Relaxed point defects in HfP2S6 (P42/m)

Each is one defect in a periodic cell, named by the atoms that it adds and removes. Nearby atoms may have rearranged, and its site needn't be the most stable one. Unless it was free, the lattice is the bulk crystal's, which may come from another functional.

One P vacancy (Hf8P15S48, charge -2, atomic moments summing to 0.6 μB), loosely relaxed in r2SCAN+rVV10:
71
Lattice="-13.3493 0 0 0 -13.3493 0 -6.6746 -6.6746 9.5046" pbc="T T T"
S -5.644 -7.935 0.021
P -8.987 -7.048 0.004
P -4.417 -6.322 0.018
S -7.743 -5.455 0.038
S -1.132 -12.018 0.127
S -12.168 -0.739 0.359
S -11.512 -12.473 1.469
S -4.672 -11.941 1.61
S -2.037 -8.128 1.639
S -8.803 -1.259 1.556
S -8.763 -8.082 1.704
S -11.332 -5.277 1.699
S -4.647 -5.314 1.735
S -2.141 -1.401 1.725
Hf -6.79 -13.386 2.187
Hf -13.363 -6.714 2.354
Hf -6.711 -6.735 2.449
Hf -13.483 -13.374 2.489
S -5.332 -15.391 2.958
S -8.019 -11.259 2.979
S -11.97 -8.796 2.993
S -14.756 -4.659 3.009
S -11.993 -15.417 3.094
S -14.891 -11.302 3.16
S -5.181 -8.667 3.163
S -8.108 -4.672 3.159
S -7.96 -7.789 4.592
P -6.303 -15.625 4.697
S -7.922 -14.408 4.704
P -7.023 -11.038 4.714
P -12.975 -8.976 4.729
S -14.576 -7.741 4.67
S -12.117 -5.641 4.703
P -13.735 -4.429 4.729
P -13.009 -15.674 4.779
S -14.637 -14.458 4.838
S -12.17 -12.312 4.753
S -5.433 -12.279 4.777
P -13.77 -11.067 4.794
P -6.311 -8.906 4.827
S -5.39 -5.622 4.772
P -6.992 -4.409 4.818
S -5.231 -15.33 6.381
S -8.125 -11.321 6.382
S -11.913 -8.705 6.405
S -14.794 -4.677 6.404
S -11.988 -15.43 6.497
S -14.735 -11.294 6.541
S -7.881 -17.949 6.61
S -5.302 -8.653 6.554
Hf -6.68 -13.324 7.048
Hf -13.374 -6.685 7.15
Hf -13.375 -13.377 7.153
Hf -6.251 -6.408 7.512
S -11.24 -18.681 7.711
S -8.739 -14.725 7.731
S -15.425 -14.759 7.807
S -11.343 -11.956 7.821
S -18.005 -11.923 7.793
S -15.298 -8.122 7.772
S -17.49 -18.778 7.86
S -8.381 -8.066 7.88
P -15.878 -6.824 9.269
P -11.032 -19.678 9.441
S -14.34 -18.766 9.404
S -12.294 -7.924 9.44
S -18.985 -14.581 9.473
P -8.974 -13.735 9.462
P -17.764 -12.966 9.489
S -7.754 -12.121 9.476
P -8.906 -7.045 9.5

One P vacancy (Hf8P15S48, charge -4, atomic moments summing to 0.6 μB), loosely relaxed in r2SCAN+rVV10:
71
Lattice="-13.3493 0 0 0 -13.3493 0 -6.6746 -6.6746 9.5046" pbc="T T T"
S -0.972 -12.076 0.002
S -12.293 -7.9 0
S -5.621 -7.934 0.001
P -11.061 -6.296 -0.001
P -4.404 -6.317 0.001
S -12.026 -1.185 0.004
P -2.233 -0.37 0.004
S -10.99 -11.99 1.61
S -9.015 -1.36 1.604
S -4.775 -11.997 1.691
S -8.736 -8.09 1.696
S -2.022 -8.06 1.706
S -11.283 -5.266 1.703
S -4.648 -5.297 1.711
S -1.9 -1.337 1.713
Hf -7.058 -13.477 2.048
Hf -12.95 -13.219 2.065
Hf -6.698 -6.719 2.429
Hf -13.327 -6.632 2.424
S -5.433 -15.375 2.938
S -14.594 -11.328 2.942
S -11.974 -15.411 3.027
S -8.042 -11.294 3.023
S -11.912 -8.675 3.124
S -5.224 -8.704 3.092
S -8.117 -4.68 3.131
S -14.796 -4.646 3.088
S -7.954 -7.779 4.588
S -12.075 -5.577 4.59
P -13.001 -15.624 4.733
P -6.339 -15.616 4.701
P -13.688 -11.088 4.704
P -7.018 -11.081 4.73
S -14.62 -7.72 4.723
S -5.4 -5.63 4.716
S -7.95 -14.401 4.787
S -12.077 -12.306 4.778
P -13.01 -8.939 4.799
P -6.332 -8.948 4.772
P -13.693 -4.402 4.769
P -7.011 -4.414 4.8
S -14.622 -14.454 4.913
S -5.398 -12.254 4.909
S -11.899 -15.38 6.415
S -5.233 -15.349 6.371
S -14.785 -11.352 6.379
S -8.125 -11.324 6.41
S -5.306 -8.734 6.478
S -14.717 -4.613 6.477
S -12.103 -8.7 6.561
S -7.914 -4.655 6.565
Hf -13.373 -13.397 7.078
Hf -6.655 -13.312 7.072
Hf -13.741 -6.804 7.441
Hf -6.285 -6.548 7.453
S -11.438 -18.691 7.788
S -15.419 -14.76 7.797
S -8.704 -14.733 7.792
S -11.329 -11.968 7.797
S -17.967 -11.938 7.804
S -8.564 -8.03 7.812
S -17.674 -18.666 7.9
S -15.699 -8.034 7.889
P -11.106 -19.658 9.499
S -14.656 -18.834 9.498
P -15.641 -13.731 9.501
P -8.948 -13.712 9.502
S -14.408 -12.128 9.503
S -7.732 -12.095 9.501
S -12.366 -7.95 9.501
P -16.68 -6.676 9.502

One S vacancy (Hf8P16S47, charge +2), loosely relaxed in r2SCAN+rVV10:
71
Lattice="-13.3493 0 0 0 -13.3493 0 -6.6746 -6.6746 9.5046" pbc="T T T"
S -5.647 -7.947 0
P -11.103 -6.274 0.013
P -9.019 -7.073 0.098
S -7.77 -5.474 0.061
P -2.254 -0.396 0.061
S -0.886 -12.239 0.244
S -4.612 -11.867 1.685
S -2.069 -8.095 1.699
S -4.665 -5.27 1.659
S -11.365 -5.217 1.696
S -2.208 -1.509 1.735
S -8.69 -1.376 1.735
S -8.763 -8.064 1.819
Hf -13.397 -6.656 2.342
Hf -6.574 -13.347 2.42
Hf -6.69 -6.668 2.378
Hf -13.873 -13.274 2.689
S -12.166 -15.192 2.932
S -8.09 -11.368 3.038
S -12.009 -8.724 2.975
S -5.291 -8.724 2.995
S -14.799 -4.609 3.038
S -5.24 -15.427 3.058
S -8.087 -4.652 3.141
S -15.137 -11.216 3.309
S -12.159 -12.167 4.279
P -13.041 -15.561 4.721
S -5.425 -12.298 4.729
P -7.06 -11.101 4.742
P -6.293 -9.002 4.7
P -12.979 -8.891 4.719
S -14.572 -7.646 4.744
S -12.1 -5.535 4.74
P -13.742 -4.351 4.717
P -6.259 -15.646 4.78
S -7.873 -14.426 4.766
P -13.742 -10.993 4.761
S -7.897 -7.763 4.812
S -5.401 -5.658 4.788
P -7.005 -4.408 4.814
S -14.726 -14.405 4.903
S -11.912 -15.293 6.354
S -11.876 -8.655 6.383
S -5.165 -8.738 6.359
S -5.214 -15.372 6.47
S -8.069 -11.308 6.46
S -14.731 -4.589 6.456
S -14.547 -11.297 6.581
S -7.986 -4.659 6.559
Hf -6.652 -6.775 7.04
Hf -6.681 -13.364 7.146
Hf -13.239 -6.589 7.066
Hf -13.434 -13.462 7.293
S -11.216 -18.554 7.777
S -8.723 -14.78 7.789
S -17.971 -11.95 7.788
S -11.372 -11.997 7.751
S -15.169 -8.172 7.818
S -8.682 -8.075 7.84
S -18.019 -18.497 7.907
S -15.44 -14.864 7.947
P -17.557 -6.648 9.066
S -18.807 -8.129 9.198
P -11.007 -19.577 9.492
S -14.36 -18.764 9.456
S -19.008 -14.56 9.501
P -8.984 -13.749 9.492
P -11.091 -12.999 9.468
S -7.775 -12.121 9.497
S -12.2 -7.859 9.494
P -15.411 -7.109 9.497

One S vacancy (Hf8P16S47, charge -2), loosely relaxed in r2SCAN+rVV10:
71
Lattice="-13.3493 0 0 0 -13.3493 0 -6.6746 -6.6746 9.5046" pbc="T T T"
P -11.083 -6.287 0.027
S -12.282 -1.049 0.048
P -2.33 -0.377 0.025
S -5.621 -8.008 0.084
P -9.004 -7.094 0.113
P -11.369 -12.562 0.602
S -8.78 -1.523 1.576
S -4.722 -11.979 1.676
S -2.034 -8.117 1.652
S -4.63 -5.311 1.677
S -11.343 -5.24 1.713
S -2.068 -1.335 1.765
S -8.737 -8.027 1.864
Hf -6.873 -13.462 2.109
Hf -13.339 -13.198 2.149
Hf -13.374 -6.682 2.373
Hf -6.629 -6.724 2.483
S -11.942 -8.743 2.897
S -12.132 -15.386 2.973
S -5.318 -15.369 2.966
S -7.975 -11.269 2.978
S -14.863 -11.315 3.082
S -14.803 -4.655 3.075
S -7.999 -4.654 3.057
S -5.141 -8.669 3.197
S -11.932 -12.224 4.181
P -13.571 -11.137 4.601
S -14.511 -7.779 4.649
P -6.303 -15.583 4.696
S -7.907 -14.356 4.71
P -7.003 -11.05 4.734
P -12.886 -8.997 4.657
S -12.12 -5.612 4.711
P -13.022 -15.617 4.757
S -7.856 -7.701 4.754
P -13.742 -4.404 4.771
P -7.013 -4.36 4.791
S -5.38 -12.225 4.887
P -6.257 -8.926 4.861
S -5.375 -5.55 4.883
S -14.625 -14.429 5.028
S -11.762 -8.708 6.286
S -11.857 -15.372 6.391
S -5.234 -15.321 6.381
S -14.426 -11.41 6.424
S -8.134 -11.314 6.387
S -8.108 -4.609 6.446
S -14.757 -4.7 6.477
S -5.288 -8.667 6.606
Hf -6.642 -13.284 7.072
Hf -13.337 -6.778 7.132
Hf -13.473 -13.6 7.27
Hf -6.562 -6.517 7.357
S -8.689 -14.733 7.739
S -15.062 -8.359 7.718
S -11.289 -18.646 7.781
S -11.405 -12.075 7.763
S -17.908 -11.949 7.808
S -8.644 -8.067 7.846
S -15.48 -14.947 8
S -18.275 -18.221 8.285
P -15.851 -7.157 9.284
S -14.424 -18.945 9.413
S -12.268 -7.973 9.424
P -11.09 -19.67 9.489
S -7.859 -18.724 9.49
S -19.005 -14.549 9.461
P -8.958 -13.744 9.462
P -11.087 -13.048 9.484
S -14.427 -12.189 9.48
S -7.774 -12.101 9.492

One S vacancy (Hf8P16S47, charge -4), loosely relaxed in r2SCAN+rVV10:
71
Lattice="-13.3493 0 0 0 -13.3493 0 -6.6746 -6.6746 9.5046" pbc="T T T"
P -4.402 -12.997 -0.001
S -7.72 -12.387 0.002
P -2.252 -7.045 0.005
S -7.754 -5.564 0.001
S -1.198 -11.974 0.063
P -11.128 -6.264 0.08
S -1.116 -5.379 0.098
P -11.338 -12.59 0.774
S -8.793 -8.311 1.47
S -4.766 -5.409 1.638
S -8.709 -1.65 1.598
S -4.693 -12.024 1.719
S -2.016 -8.085 1.701
S -2.059 -1.389 1.664
S -11.332 -5.364 1.872
Hf -6.848 -13.561 2.112
Hf -13.387 -13.23 2.25
Hf -6.804 -6.943 2.195
Hf -13.582 -6.46 2.685
S -11.73 -14.993 2.824
S -12.02 -8.601 2.894
S -5.246 -15.417 2.993
S -7.899 -11.327 2.998
S -7.797 -4.736 3.025
S -14.843 -11.252 3.105
S -5.128 -8.632 3.133
S -15.108 -4.647 3.28
S -11.891 -12.113 4.244
S -7.935 -7.754 4.426
P -12.776 -15.704 4.456
P -13.553 -11.073 4.623
P -12.906 -8.964 4.647
P -6.283 -15.613 4.694
S -14.368 -14.35 4.702
S -7.851 -14.339 4.677
P -6.945 -11.039 4.757
P -6.294 -8.866 4.773
S -14.617 -7.878 4.752
P -6.944 -4.413 4.843
S -12.466 -5.562 4.912
S -5.291 -12.159 4.99
S -5.27 -5.459 5.225
P -14.177 -4.324 5.157
S -11.709 -15.315 6.221
S -11.751 -8.695 6.261
S -5.251 -15.333 6.397
S -14.408 -11.405 6.419
S -8.094 -11.3 6.403
S -8.174 -4.619 6.406
S -5.398 -8.551 6.548
S -15.294 -5.338 6.609
Hf -13.307 -13.63 6.988
Hf -6.55 -13.246 7.115
Hf -13.412 -6.871 7.174
Hf -6.432 -6.265 7.485
S -15.511 -14.741 7.628
S -11.341 -12.07 7.738
S -8.571 -7.914 7.747
S -11.387 -18.643 7.81
S -8.62 -14.687 7.774
S -14.929 -8.642 7.896
S -18.003 -11.739 7.983
S -18.251 -18.035 8.57
S -18.957 -14.546 9.295
P -15.81 -7.302 9.29
S -12.282 -14.753 9.415
P -15.725 -13.775 9.386
P -11.086 -13.092 9.441
S -12.189 -8.02 9.446
S -18.976 -7.638 9.495
P -8.973 -7.01 9.474

One S vacancy (Hf8P16S47, charge +1, atomic moments summing to 0.6 μB), loosely relaxed in r2SCAN+rVV10:
71
Lattice="-13.3493 0 0 0 -13.3493 0 -6.6746 -6.6746 9.5046" pbc="T T T"
S -7.747 -12.089 0.031
S -1.055 -12.139 0.039
S -5.609 -7.984 0.039
S -1.078 -5.439 0.013
P -8.951 -0.351 0.04
P -2.338 -0.386 0.025
P -11.105 -12.939 0.109
P -8.984 -7.087 0.054
S -4.667 -11.91 1.696
S -2.039 -8.089 1.715
S -4.648 -5.277 1.652
S -11.324 -5.232 1.681
S -8.726 -1.41 1.725
S -2.146 -1.435 1.741
S -8.713 -8.077 1.778
Hf -13.502 -13.375 2.337
Hf -6.687 -13.337 2.403
Hf -6.641 -6.707 2.397
Hf -13.379 -6.634 2.363
S -12.026 -15.395 2.971
S -5.286 -15.394 3.028
S -11.915 -8.643 2.993
S -14.882 -11.34 3.077
S -8.1 -11.296 3.072
S -5.226 -8.716 3.12
S -8.033 -4.664 3.062
S -14.801 -4.612 3.063
S -11.927 -12.186 4.081
P -13.572 -11.098 4.579
P -12.958 -15.618 4.744
S -5.451 -12.292 4.749
P -12.938 -8.944 4.692
S -12.14 -5.604 4.741
P -6.29 -15.63 4.751
S -7.908 -14.41 4.763
S -14.534 -14.345 4.827
P -7.063 -11.066 4.782
P -6.291 -8.955 4.806
S -14.58 -7.754 4.751
S -7.891 -7.712 4.802
S -5.386 -5.609 4.832
P -13.749 -4.374 4.756
P -7.013 -4.397 4.775
S -11.851 -15.361 6.397
S -5.23 -15.378 6.437
S -14.407 -11.367 6.413
S -11.929 -8.711 6.421
S -8.086 -11.315 6.489
S -5.262 -8.696 6.524
S -14.771 -4.626 6.471
S -8.08 -4.624 6.469
Hf -6.657 -13.356 7.134
Hf -13.351 -6.684 7.099
Hf -6.707 -6.666 7.155
Hf -13.414 -13.53 7.262
S -11.34 -12.054 7.734
S -11.33 -18.597 7.786
S -8.686 -14.786 7.804
S -17.93 -11.965 7.772
S -8.737 -8.084 7.826
S -15.442 -8.031 7.813
S -15.44 -14.894 7.903
S -18.084 -18.455 7.997
P -11.113 -19.619 9.497
S -18.993 -14.564 9.48
P -8.951 -13.75 9.502
P -17.748 -12.967 9.502
P -11.065 -13.026 9.47
S -14.411 -12.168 9.475
S -18.989 -7.9 9.502
S -12.32 -7.895 9.481

One S vacancy (Hf8P16S47, charge -1, atomic moments summing to 0.6 μB), loosely relaxed in r2SCAN+rVV10:
71
Lattice="-13.3493 0 0 0 -13.3493 0 -6.6746 -6.6746 9.5046" pbc="T T T"
S -7.759 -12.11 0.032
P -11.094 -6.29 0.036
S -1.101 -5.443 0.009
P -2.295 -0.364 0.014
P -9.093 -0.31 0.022
S -5.624 -8.006 0.063
P -9.011 -7.094 0.115
P -11.214 -12.828 0.319
S -4.632 -5.293 1.638
S -4.682 -11.947 1.688
S -2.044 -8.107 1.699
S -11.363 -5.224 1.711
S -8.76 -1.41 1.696
S -1.977 -1.294 1.758
S -8.742 -8.03 1.863
Hf -13.176 -13.196 2.044
Hf -6.74 -13.361 2.322
Hf -6.629 -6.696 2.428
Hf -13.401 -6.644 2.405
S -12.063 -15.367 2.987
S -5.268 -15.367 3.011
S -14.785 -11.356 3.01
S -8.087 -11.292 3.049
S -11.921 -8.637 3.019
S -8.015 -4.633 3.032
S -5.225 -8.728 3.099
S -14.81 -4.615 3.077
S -11.869 -12.169 4.12
P -13.55 -11.15 4.563
P -6.274 -15.616 4.73
S -7.899 -14.407 4.746
P -12.957 -8.982 4.709
S -14.597 -7.782 4.734
P -12.995 -15.592 4.75
S -5.448 -12.282 4.78
P -7.06 -11.062 4.764
P -6.275 -8.961 4.797
S -7.853 -7.696 4.793
S -12.172 -5.628 4.752
S -5.378 -5.593 4.779
P -13.757 -4.361 4.778
P -7.006 -4.382 4.753
S -14.602 -14.419 5.032
S -11.835 -15.366 6.387
S -5.228 -15.362 6.426
S -14.417 -11.417 6.391
S -11.958 -8.725 6.439
S -8.065 -4.634 6.431
S -8.098 -11.319 6.467
S -5.248 -8.727 6.501
S -14.798 -4.643 6.474
Hf -6.653 -13.34 7.119
Hf -13.407 -6.705 7.131
Hf -6.6 -6.641 7.206
Hf -13.474 -13.613 7.26
S -11.387 -12.093 7.727
S -11.353 -18.627 7.784
S -8.678 -14.784 7.788
S -17.933 -11.964 7.805
S -8.691 -8.078 7.822
S -15.465 -8.019 7.797
S -18.07 -18.473 8.035
S -15.492 -14.94 7.998
S -7.728 -18.767 9.421
S -18.92 -7.916 9.437
P -11.102 -19.658 9.489
S -19.003 -14.564 9.494
P -8.961 -13.76 9.492
P -11.084 -13.048 9.456
S -14.423 -12.193 9.484
S -12.35 -7.914 9.484

One S vacancy (Hf8P16S47, charge -3, atomic moments summing to 0.6 μB), loosely relaxed in r2SCAN+rVV10:
71
Lattice="-13.3493 0 0 0 -13.3493 0 -6.6746 -6.6746 9.5046" pbc="T T T"
S -1.128 -12.005 0.024
P -2.258 -7.047 0.041
P -11.133 -6.292 0.027
S -5.561 -1.297 0.004
S -7.746 -12.292 0.11
S -1.106 -5.394 0.143
P -9.073 -0.535 0.089
P -11.26 -12.77 0.629
S -8.796 -8.293 1.454
S -4.772 -5.394 1.631
S -2.056 -1.366 1.643
S -4.637 -11.958 1.678
S -2.027 -8.069 1.749
S -11.349 -5.351 1.801
S -8.556 -1.598 1.766
Hf -13.347 -13.257 2.232
Hf -6.805 -6.93 2.173
Hf -6.696 -13.411 2.312
Hf -13.6 -6.421 2.681
S -11.667 -14.972 2.795
S -5.2 -15.405 3.035
S -14.806 -11.252 3.044
S -12.013 -8.517 2.995
S -7.823 -4.735 3.023
S -8.032 -11.33 3.061
S -5.169 -8.687 3.066
S -15.099 -4.587 3.297
S -11.896 -12.086 4.252
P -12.727 -15.707 4.428
S -7.931 -7.756 4.429
S -14.326 -14.35 4.633
P -13.577 -11.055 4.609
P -6.24 -15.662 4.725
P -12.971 -8.933 4.697
P -6.302 -8.897 4.726
S -7.832 -14.409 4.79
S -5.381 -12.268 4.793
P -7 -11.051 4.771
S -14.684 -7.85 4.812
P -6.929 -4.446 4.818
S -12.476 -5.557 4.915
P -14.132 -4.254 5.143
S -5.265 -5.523 5.154
S -11.672 -15.296 6.19
S -5.201 -15.406 6.423
S -14.457 -11.398 6.394
S -11.91 -8.708 6.385
S -8.123 -4.635 6.416
S -8.033 -11.318 6.478
S -5.375 -8.607 6.489
S -15.272 -5.186 6.622
Hf -13.278 -13.603 6.945
Hf -6.566 -13.37 7.109
Hf -13.507 -6.809 7.185
Hf -6.441 -6.37 7.385
S -15.462 -14.741 7.603
S -11.317 -12.061 7.725
S -8.602 -7.93 7.713
S -11.447 -18.63 7.783
S -8.637 -14.729 7.828
S -18.028 -11.809 7.897
S -15.303 -8.39 7.955
S -18.097 -18.234 8.438
S -18.947 -14.597 9.298
S -12.284 -14.734 9.387
P -15.71 -13.767 9.356
P -11.085 -13.08 9.437
S -18.997 -7.768 9.426
P -8.968 -7.002 9.44
P -11.091 -19.654 9.467
S -14.432 -12.217 9.497

One interstitial Hf atom (Hf9P16S48, charge +2), loosely relaxed in r2SCAN+rVV10:
73
Lattice="-13.3493 0 0 0 -13.3493 0 -6.6746 -6.6746 9.5046" pbc="T T T"
S -7.787 -11.986 0.009
P -9.008 -0.241 0.03
P -2.326 -0.139 0.044
S -5.594 -8.036 0.097
P -9.024 -7.116 0.096
P -4.351 -6.432 0.081
P -11.12 -6.29 0.246
S -12.395 -1.08 0.197
Hf -13.432 -9.999 1.234
S -11.104 -4.795 1.637
S -4.724 -11.771 1.67
S -11.425 -11.737 1.681
S -1.92 -8.259 1.724
S -8.812 -1.261 1.738
S -2.06 -14.423 1.809
S -8.688 -8.187 1.76
S -4.522 -5.436 1.801
Hf -12.937 -6.359 2.183
Hf -6.719 -13.254 2.363
Hf -6.635 -6.787 2.403
Hf -13.184 -13.474 2.585
S -5.345 -2.028 2.787
S -7.999 -4.674 2.865
S -14.638 -4.588 2.894
S -11.985 -8.696 2.963
S -14.72 -11.359 3.148
S -8.142 -11.284 3.141
S -11.782 -15.411 3.224
S -5.233 -8.781 3.209
P -6.246 -15.661 4.549
P -7.033 -4.389 4.585
S -7.884 -14.469 4.699
S -5.454 -5.657 4.73
S -12.091 -5.616 4.692
P -13.729 -4.419 4.684
S -14.54 -14.42 4.799
S -11.998 -12.299 4.79
S -5.449 -12.316 4.751
P -7.08 -11.11 4.842
P -12.985 -8.915 4.813
S -7.941 -7.745 4.794
P -12.949 -15.679 4.857
P -13.592 -11.067 4.86
P -6.333 -8.994 4.878
S -14.626 -7.803 4.911
S -5.079 -15.439 6.151
S -8.165 -4.557 6.231
S -14.822 -4.67 6.343
S -11.784 -8.6 6.365
S -8.08 -11.457 6.536
S -14.669 -11.305 6.516
S -11.985 -15.469 6.588
S -5.378 -8.683 6.618
Hf -6.643 -13.583 7.021
Hf -6.775 -6.556 6.992
Hf -13.379 -6.665 7.117
Hf -13.391 -13.446 7.276
S -18.025 -18.593 7.717
S -11.362 -18.513 7.745
S -8.842 -14.847 7.701
S -18.017 -12.255 7.84
S -15.461 -7.978 7.845
S -15.466 -14.812 7.87
S -11.317 -12.041 7.91
S -8.722 -7.936 7.909
S -19.206 -15.448 9.05
S -7.876 -18.445 9.198
S -7.565 -12.381 9.44
S -12.322 -7.78 9.423
P -17.815 -19.538 9.454
P -11.141 -19.483 9.482
P -8.919 -13.906 9.453
S -14.377 -12.238 9.502

One interstitial Hf atom (Hf9P16S48, charge +4), loosely relaxed in r2SCAN+rVV10:
73
Lattice="-13.3493 0 0 0 -13.3493 0 -6.6746 -6.6746 9.5046" pbc="T T T"
S -5.567 -7.899 0.023
S -1.03 -5.455 0.033
P -2.263 -7.068 0.165
P -4.348 -6.28 0.176
S -8.715 -8.169 1.531
S -11.237 -5.214 1.544
S -2.172 -1.511 1.633
S -11.305 -12.031 1.688
S -4.505 -11.831 1.666
S -8.737 -1.276 1.651
S -1.965 -8.028 1.891
S -4.649 -5.338 1.912
Hf -13.514 -13.527 2.172
Hf -6.536 -13.142 2.18
Hf -6.766 -6.718 2.344
Hf -13.208 -6.642 2.349
S -5.683 -15.39 2.93
S -11.704 -15.299 3.011
S -14.362 -11.285 2.96
S -5.435 -8.837 2.991
S -11.685 -8.619 3.039
S -8.291 -4.736 3.007
S -14.542 -4.52 2.967
S -8.341 -11.388 3.063
Hf -10.014 -13.361 3.486
S -14.342 -14.29 4.597
S -5.688 -12.421 4.62
P -6.619 -15.679 4.69
P -13.413 -11.014 4.713
P -6.452 -8.992 4.697
P -12.72 -8.878 4.727
S -8.059 -7.775 4.686
S -11.941 -5.569 4.699
P -7.294 -4.472 4.714
P -13.549 -4.351 4.686
P -12.791 -15.572 4.789
P -7.223 -11.119 4.821
S -14.387 -7.727 4.761
S -5.621 -5.614 4.776
S -8.399 -14.579 4.965
S -11.657 -12.151 5.003
S -5.524 -15.403 6.342
S -14.487 -11.297 6.377
S -5.396 -8.759 6.386
S -8.289 -4.701 6.436
S -14.625 -4.565 6.363
S -11.747 -15.322 6.467
S -8.222 -11.364 6.524
S -11.756 -8.643 6.468
Hf -6.782 -6.692 7.032
Hf -13.228 -6.62 7.029
Hf -6.776 -13.384 7.288
Hf -13.164 -13.289 7.274
S -15.272 -14.7 7.634
S -18.017 -12.004 7.647
S -15.317 -8.03 7.742
S -18.11 -18.539 7.784
S -11.288 -18.489 7.787
S -8.76 -8.138 7.754
S -8.728 -14.863 8.017
S -11.232 -11.816 8.04
P -15.622 -6.912 9.344
P -17.773 -19.685 9.361
P -11.039 -19.558 9.447
S -14.435 -18.64 9.444
P -15.595 -13.742 9.371
P -17.702 -12.981 9.38
S -18.944 -7.976 9.421
P -9.003 -7.101 9.435
S -7.747 -18.857 9.49
S -18.934 -14.598 9.465
S -14.374 -12.118 9.471
S -12.31 -7.793 9.475

One interstitial Hf atom (Hf9P16S48, charge -2), loosely relaxed in r2SCAN+rVV10:
73
Lattice="-13.3493 0 0 0 -13.3493 0 -6.6746 -6.6746 9.5046" pbc="T T T"
P -10.779 -12.587 0.025
S -5.85 -7.888 0.052
P -9.2 -7.034 0.15
P -11.328 -6.309 0.277
S -12.146 -0.813 0.255
S -4.55 -11.775 1.49
Hf -13.557 -9.951 1.481
S -11.323 -4.748 1.562
S -4.526 -5.45 1.735
S -1.963 -1.197 1.697
S -8.682 -14.551 1.81
S -8.783 -8.045 1.844
Hf -13.194 -6.45 2.145
Hf -6.544 -13.217 2.286
S -11.811 -11.489 2.263
S -1.642 -8.211 2.289
Hf -6.637 -6.738 2.396
Hf -13.242 -13.391 2.642
S -5.201 -2.042 2.739
S -11.885 -8.516 2.998
S -14.779 -4.597 2.987
S -7.979 -4.634 2.96
S -8.027 -11.298 3.075
S -5.177 -8.733 3.096
S -15.014 -11.479 3.182
S -11.843 -15.361 3.345
P -6.058 -15.637 4.525
S -5.242 -12.216 4.47
S -12.118 -5.615 4.648
P -6.879 -4.361 4.61
S -7.7 -14.458 4.668
S -5.324 -5.666 4.654
P -13.76 -4.454 4.716
S -14.751 -14.513 4.788
P -13.824 -11.066 4.82
P -6.911 -11.126 4.758
P -6.207 -9.001 4.808
P -12.982 -8.904 4.76
S -7.796 -7.73 4.784
P -13.106 -15.681 4.9
S -12.325 -12.421 5.048
S -14.581 -7.775 5.152
S -4.913 -15.344 6.112
S -11.727 -8.731 6.305
S -7.888 -4.522 6.329
S -14.755 -4.751 6.429
S -7.865 -11.458 6.467
S -14.947 -11.228 6.472
S -5.178 -8.709 6.515
S -12.307 -15.477 6.718
Hf -13.249 -6.759 7.144
Hf -6.485 -6.558 7.058
S -9.229 -14.49 7.202
Hf -6.804 -13.856 7.154
Hf -13.622 -13.335 7.275
S -11.144 -18.659 7.575
S -17.752 -5.352 7.566
S -18.219 -12.352 7.849
S -11.655 -11.826 7.929
S -8.479 -7.982 7.854
S -15.632 -14.78 7.963
S -15.15 -8.247 7.958
S -19.604 -15.647 8.926
S -7.803 -18.446 9.233
P -9.276 -14.211 9.236
P -10.934 -19.558 9.348
S -14.225 -18.802 9.443
P -11.151 -13.038 9.449
S -7.838 -12.636 9.406
S -12.098 -7.865 9.376
S -14.62 -12.108 9.5
P -15.552 -7.024 9.497
P -8.819 -6.866 9.48

One interstitial Hf atom (Hf9P16S48, charge +3, atomic moments summing to 0.6 μB), loosely relaxed in r2SCAN+rVV10:
73
Lattice="-13.3493 0 0 0 -13.3493 0 -6.6746 -6.6746 9.5046" pbc="T T T"
P -4.435 -12.709 0.006
S -7.765 -11.953 0.039
S -5.584 -8.08 0.046
P -11.05 -6.652 0.004
P -4.361 -6.475 0.046
P -8.983 -0.213 0.027
P -2.29 -0.024 0.018
S -0.965 -5.671 0.132
S -12.389 -1.013 0.146
Hf -13.335 -10.016 1.28
S -11.368 -11.715 1.696
S -4.724 -11.698 1.707
S -8.625 -8.33 1.697
S -1.963 -8.32 1.71
S -11.293 -5.662 1.749
S -8.803 -1.228 1.734
S -2.036 -14.36 1.763
S -4.534 -5.468 1.758
Hf -6.706 -13.217 2.373
Hf -6.654 -6.809 2.376
Hf -13.157 -13.495 2.546
Hf -13.509 -6.541 2.536
S -8.025 -4.681 2.789
S -5.33 -1.988 2.806
S -14.67 -11.335 3.069
S -12.004 -8.696 3.064
S -14.834 -4.516 3.079
S -11.829 -2.17 3.082
S -8.159 -11.276 3.2
S -5.216 -8.758 3.211
P -6.286 -15.648 4.532
P -7.088 -4.373 4.525
S -7.899 -14.423 4.692
S -12.173 -5.616 4.743
S -5.479 -5.603 4.695
P -12.896 -15.669 4.793
S -14.492 -14.416 4.752
S -12.011 -12.276 4.796
S -5.442 -12.292 4.759
S -14.65 -7.754 4.803
S -7.941 -7.722 4.752
P -13.768 -4.362 4.789
P -13.64 -11.084 4.864
P -7.067 -11.074 4.874
P -6.324 -8.952 4.877
P -13.023 -8.948 4.867
S -5.157 -15.47 6.177
S -8.231 -4.551 6.161
S -11.843 -15.41 6.462
S -14.746 -11.389 6.484
S -11.912 -8.637 6.481
S -14.819 -4.614 6.46
S -8.027 -11.414 6.605
S -5.373 -8.615 6.613
Hf -6.62 -13.539 6.969
Hf -6.762 -6.474 6.963
Hf -13.332 -13.464 7.197
Hf -13.349 -6.574 7.193
S -18.009 -18.492 7.722
S -8.699 -14.902 7.734
S -11.371 -18.402 7.782
S -15.32 -14.981 7.771
S -17.972 -12.228 7.846
S -15.427 -7.943 7.842
S -11.274 -12.077 7.872
S -8.731 -7.805 7.864
S -7.793 -18.316 9.179
S -18.934 -15.044 9.188
P -17.787 -19.487 9.432
P -8.91 -13.905 9.443
S -14.431 -12.329 9.45
P -15.584 -13.998 9.498
S -12.263 -7.703 9.456
